Relaxed structures: P63/mmc SrAgP(10-10) on P-4m2 AlInP2(112) [zincblende (110)]

4 cells of SrAgP(10-10) on 3 of AlInP2(112), with [0001] along [11-1]; the film is strained by −2.8% and −3.5% in the plane and +2.0% along its normal. The learned potential PET-MAD placed the film on the substrate, for up to three pairs of terminations. DFT then relaxed up to 6 Å on each side of the interface, with the rest of the substrate held and the rest of the film rigid, and the same atoms of each slab alone.

The interface (48 Ag, 27 Al, 27 In, 102 P and 48 Sr atoms), relaxed in r2SCAN+rVV10:
252
Lattice="0 8.0216 0 -16.9689 0 0 0 0 56" pbc="T T F"
P -12.788 5.844 7.259
P -7.132 5.844 7.259
P -1.476 5.844 7.259
P -12.989 2.04 7.421
P -7.332 2.04 7.421
P -1.676 2.04 7.421
In -11.705 7.989 7.938
In -6.048 7.989 7.938
In -0.392 7.989 7.938
Al -11.735 3.911 7.984
Al -6.079 3.911 7.984
Al -0.423 3.911 7.984
In -14.143 5.938 9.434
In -8.487 5.938 9.434
In -2.831 5.938 9.434
Al -14.154 1.945 9.482
Al -8.498 1.945 9.482
Al -2.841 1.945 9.482
P -15.575 3.85 9.46
P -9.918 3.85 9.46
P -4.262 3.85 9.46
P -15.546 0.022 9.652
P -9.89 0.022 9.652
P -4.234 0.022 9.652
P -12.744 1.855 11.435
P -7.088 1.855 11.435
P -1.431 1.855 11.435
In -11.338 3.963 11.578
In -5.681 3.963 11.578
In -0.025 3.963 11.578
P -12.769 6.053 11.605
P -7.113 6.053 11.605
P -1.456 6.053 11.605
Al -11.328 7.956 11.569
Al -5.671 7.956 11.569
Al -0.015 7.956 11.569
In -14.141 1.949 13.549
In -8.485 1.949 13.549
In -2.828 1.949 13.549
Al -14.141 5.96 13.549
Al -8.485 5.96 13.549
Al -2.828 5.96 13.549
P -15.555 7.875 13.46
P -9.899 7.875 13.46
P -4.242 7.875 13.46
P -15.555 4.045 13.639
P -9.899 4.045 13.639
P -4.242 4.045 13.639
P -12.727 5.881 15.465
P -7.07 5.881 15.465
P -1.414 5.881 15.465
P -12.727 2.051 15.645
P -7.07 2.051 15.645
P -1.414 2.051 15.645
Al -11.313 3.966 15.555
Al -5.656 3.966 15.555
Al 0 3.966 15.555
In -11.313 7.977 15.555
In -5.656 7.977 15.555
In 0 7.977 15.555
P -15.555 3.887 17.47
P -9.899 3.887 17.47
P -4.242 3.887 17.47
Al -14.141 1.972 17.56
Al -8.485 1.972 17.56
Al -2.828 1.972 17.56
In -14.141 5.983 17.56
In -8.485 5.983 17.56
In -2.828 5.983 17.56
P -15.555 0.057 17.65
P -9.899 0.057 17.65
P -4.242 0.057 17.65
P -12.716 1.904 19.501
P -7.115 1.901 19.533
P -1.438 1.912 19.485
Al -5.707 8.017 19.496
Al -0.058 8.002 19.499
In -16.907 3.937 19.605
In -11.276 3.989 19.635
In -5.641 3.964 19.615
P -1.377 6.02 19.61
P -12.704 6.075 19.62
Al -11.292 8.006 19.596
P -7.055 6.073 19.659
P -4.091 7.932 21.234
P -15.525 7.925 21.316
Al -2.821 5.95 21.484
Al -14.194 5.968 21.47
In -2.814 2.075 21.622
Al -8.448 6.017 21.598
P -9.949 7.869 21.553
In -8.484 1.924 21.713
In -14.072 1.967 21.652
P -15.601 4.047 21.787
P -9.853 4.08 21.821
P -4.331 4.096 21.823
In -0.228 0.091 23.099
In -5.661 7.964 23.107
P -12.975 6.036 23.412
P -1.538 6.043 23.464
Al -0.232 4.053 23.699
P -7.098 5.989 23.669
P -1.508 2.063 23.798
P -12.915 1.826 23.869
P -7.033 1.859 23.895
Al -5.777 3.935 23.907
Al -11.981 3.967 23.921
In -11.206 7.888 23.861
Ag -9.489 4.65 24.198
Ag -3.72 5.839 24.452
Ag -14.662 4.823 24.701
Ag -8.684 7.809 24.898
P -4.355 4.016 25.893
P -16.629 4.21 26.008
P -8.406 4.071 26.248
P -12.464 4.302 26.232
Sr -14.534 2.044 26.694
Sr -10.47 1.991 26.781
Sr -1.995 2.141 26.827
Sr -6.32 6.16 26.936
Sr -6.336 2.036 26.956
Sr -1.849 6.184 27.002
Sr -10.44 6.213 27.188
Sr -14.598 6.241 27.339
P -4.077 0.128 28.234
P -8.318 0.135 28.334
P -16.793 0.249 28.269
P -12.56 0.253 28.385
Ag -4.118 4.169 28.394
Ag -16.772 4.013 28.461
Ag -12.552 4.014 28.574
Ag -8.342 4.129 28.601
Ag -6.168 0.153 29.642
Ag -1.96 0.198 29.611
Ag -10.425 0.234 29.678
Ag -14.704 0.287 29.685
P -1.97 4.203 29.699
P -14.676 4.221 29.808
P -6.199 4.183 29.799
P -10.45 4.206 29.853
Sr -16.799 2.184 30.989
Sr -12.557 2.184 30.989
Sr -8.314 2.184 30.989
Sr -4.072 2.184 30.989
Sr -16.799 6.194 30.989
Sr -12.556 6.194 30.989
Sr -8.314 6.194 30.989
Sr -4.072 6.194 30.989
P -14.678 0.178 32.247
P -10.435 0.178 32.247
P -6.193 0.178 32.247
P -1.951 0.178 32.247
Ag -14.678 4.19 32.29
Ag -10.436 4.19 32.29
Ag -6.193 4.19 32.29
Ag -1.951 4.19 32.29
Ag -16.799 0.178 33.57
Ag -12.557 0.178 33.57
Ag -8.314 0.178 33.57
Ag -4.072 0.178 33.57
P -16.799 4.189 33.613
P -12.556 4.189 33.613
P -8.314 4.189 33.613
P -4.072 4.189 33.613
Sr -14.678 2.184 34.872
Sr -10.435 2.184 34.872
Sr -6.193 2.184 34.872
Sr -1.951 2.184 34.872
Sr -14.678 6.194 34.871
Sr -10.435 6.194 34.871
Sr -6.193 6.194 34.871
Sr -1.951 6.194 34.871
P -16.799 0.178 36.129
P -12.557 0.178 36.129
P -8.314 0.178 36.129
P -4.072 0.178 36.129
Ag -16.799 4.19 36.173
Ag -12.557 4.19 36.173
Ag -8.314 4.19 36.173
Ag -4.072 4.19 36.173
Ag -14.678 0.178 37.453
Ag -10.435 0.178 37.453
Ag -6.193 0.178 37.453
Ag -1.951 0.178 37.453
P -14.678 4.189 37.496
P -10.435 4.189 37.496
P -6.193 4.189 37.496
P -1.951 4.189 37.496
Sr -16.799 2.184 38.755
Sr -12.557 2.184 38.755
Sr -8.314 2.184 38.755
Sr -4.072 2.184 38.755
Sr -16.799 6.194 38.754
Sr -12.556 6.194 38.754
Sr -8.314 6.194 38.754
Sr -4.072 6.194 38.754
P -14.678 0.178 40.012
P -10.435 0.178 40.012
P -6.193 0.178 40.012
P -1.951 0.178 40.012
Ag -14.678 4.19 40.056
Ag -10.436 4.19 40.056
Ag -6.193 4.19 40.056
Ag -1.951 4.19 40.056
Ag -16.799 0.178 41.336
Ag -12.557 0.178 41.336
Ag -8.314 0.178 41.336
Ag -4.072 0.178 41.336
P -16.799 4.189 41.379
P -12.556 4.189 41.379
P -8.314 4.189 41.379
P -4.072 4.189 41.379
Sr -14.678 2.184 42.638
Sr -10.435 2.184 42.638
Sr -6.193 2.184 42.638
Sr -1.951 2.184 42.638
Sr -14.678 6.194 42.637
Sr -10.435 6.194 42.637
Sr -6.193 6.194 42.637
Sr -1.951 6.194 42.637
P -16.8 0.18 43.893
P -12.558 0.18 43.893
P -8.316 0.18 43.893
P -4.074 0.18 43.893
Ag -16.797 4.19 43.93
Ag -12.555 4.19 43.93
Ag -8.313 4.19 43.93
Ag -4.07 4.19 43.93
Ag -14.679 0.177 45.202
Ag -10.437 0.177 45.202
Ag -6.194 0.177 45.202
Ag -1.952 0.177 45.202
P -14.678 4.19 45.326
P -10.435 4.19 45.326
P -6.193 4.19 45.326
P -1.951 4.19 45.326
Sr -16.797 2.204 46.463
Sr -12.554 2.204 46.463
Sr -8.312 2.204 46.463
Sr -4.07 2.204 46.463
Sr -16.797 6.175 46.463
Sr -12.555 6.175 46.463
Sr -8.313 6.175 46.463
Sr -4.071 6.175 46.463
P -14.677 0.176 47.752
P -10.435 0.176 47.752
P -6.193 0.176 47.752
P -1.95 0.176 47.752
Ag -16.799 0.175 48.846
Ag -12.557 0.175 48.846
Ag -8.315 0.175 48.846
Ag -4.072 0.175 48.846

The strained slab of P63/mmc SrAgP(10-10) alone (48 Ag, 48 P and 48 Sr atoms), relaxed in r2SCAN+rVV10:
144
Lattice="0 8.0216 0 -16.9689 0 0 0 0 38.4" pbc="T T F"
Ag -14.575 4.204 7.17
Ag -10.333 4.204 7.17
Ag -6.09 4.204 7.17
Ag -1.848 4.204 7.17
P -16.696 4.205 8.261
P -12.454 4.205 8.261
P -8.211 4.205 8.261
P -3.969 4.205 8.261
Sr -14.574 2.176 9.549
Sr -10.332 2.176 9.549
Sr -6.089 2.176 9.549
Sr -1.847 2.176 9.549
Sr -14.575 6.233 9.55
Sr -10.332 6.233 9.55
Sr -6.09 6.233 9.55
Sr -1.848 6.233 9.55
P -16.695 0.194 10.707
P -12.453 0.194 10.707
P -8.211 0.194 10.707
P -3.969 0.194 10.707
Ag -16.695 4.203 10.801
Ag -12.453 4.203 10.801
Ag -8.211 4.203 10.801
Ag -3.969 4.203 10.801
Ag -14.574 0.194 12.094
Ag -10.332 0.194 12.094
Ag -6.09 0.194 12.094
Ag -1.847 0.194 12.094
P -14.574 4.205 12.121
P -10.332 4.205 12.121
P -6.09 4.205 12.121
P -1.847 4.205 12.121
Sr -16.695 2.2 13.377
Sr -12.453 2.2 13.377
Sr -8.211 2.2 13.377
Sr -3.969 2.2 13.377
Sr -16.695 6.21 13.376
Sr -12.453 6.21 13.376
Sr -8.211 6.21 13.376
Sr -3.969 6.21 13.376
P -14.574 0.194 14.634
P -10.332 0.194 14.634
P -6.09 0.194 14.634
P -1.848 0.194 14.634
Ag -14.574 4.206 14.678
Ag -10.332 4.206 14.678
Ag -6.09 4.206 14.678
Ag -1.848 4.206 14.678
Ag -16.695 0.194 15.957
Ag -12.453 0.194 15.957
Ag -8.211 0.194 15.957
Ag -3.969 0.194 15.957
P -16.695 4.205 16
P -12.453 4.205 16
P -8.211 4.205 16
P -3.969 4.205 16
Sr -14.574 2.2 17.259
Sr -10.332 2.2 17.259
Sr -6.09 2.2 17.259
Sr -1.848 2.2 17.259
Sr -14.574 6.21 17.259
Sr -10.332 6.21 17.259
Sr -6.09 6.21 17.259
Sr -1.848 6.21 17.259
P -16.695 0.194 18.517
P -12.453 0.194 18.517
P -8.211 0.194 18.517
P -3.969 0.194 18.517
Ag -16.695 4.206 18.56
Ag -12.453 4.206 18.56
Ag -8.211 4.206 18.56
Ag -3.969 4.206 18.56
Ag -14.574 0.194 19.84
Ag -10.332 0.194 19.84
Ag -6.09 0.194 19.84
Ag -1.848 0.194 19.84
P -14.574 4.205 19.883
P -10.332 4.205 19.883
P -6.09 4.205 19.883
P -1.847 4.205 19.883
Sr -16.695 2.2 21.142
Sr -12.453 2.2 21.142
Sr -8.211 2.2 21.142
Sr -3.969 2.2 21.142
Sr -16.695 6.21 21.141
Sr -12.453 6.21 21.141
Sr -8.211 6.21 21.141
Sr -3.969 6.21 21.141
P -14.574 0.194 22.399
P -10.332 0.194 22.399
P -6.09 0.194 22.399
P -1.848 0.194 22.399
Ag -14.574 4.206 22.443
Ag -10.332 4.206 22.443
Ag -6.09 4.206 22.443
Ag -1.848 4.206 22.443
Ag -16.695 0.194 23.723
Ag -12.453 0.194 23.723
Ag -8.211 0.194 23.723
Ag -3.969 0.194 23.723
P -16.695 4.205 23.766
P -12.453 4.205 23.766
P -8.211 4.205 23.766
P -3.969 4.205 23.766
Sr -14.574 2.2 25.025
Sr -10.332 2.2 25.025
Sr -6.09 2.2 25.025
Sr -1.848 2.2 25.025
Sr -14.574 6.21 25.024
Sr -10.332 6.21 25.024
Sr -6.09 6.21 25.024
Sr -1.848 6.21 25.024
P -16.697 0.196 26.28
P -12.455 0.196 26.28
P -8.213 0.196 26.28
P -3.97 0.196 26.28
Ag -16.694 4.206 26.318
Ag -12.451 4.206 26.318
Ag -8.209 4.206 26.318
Ag -3.967 4.206 26.318
Ag -14.576 0.192 27.589
Ag -10.333 0.192 27.589
Ag -6.091 0.192 27.589
Ag -1.849 0.192 27.589
P -14.574 4.205 27.713
P -10.332 4.205 27.713
P -6.09 4.205 27.713
P -1.847 4.205 27.713
Sr -16.693 2.219 28.85
Sr -12.451 2.219 28.85
Sr -8.209 2.219 28.85
Sr -3.966 2.219 28.85
Sr -16.694 6.19 28.85
Sr -12.452 6.19 28.85
Sr -8.21 6.19 28.85
Sr -3.967 6.19 28.85
P -14.574 0.191 30.139
P -10.332 0.191 30.139
P -6.089 0.191 30.139
P -1.847 0.191 30.139
Ag -16.696 0.19 31.233
Ag -12.453 0.19 31.233
Ag -8.211 0.19 31.233
Ag -3.969 0.19 31.233
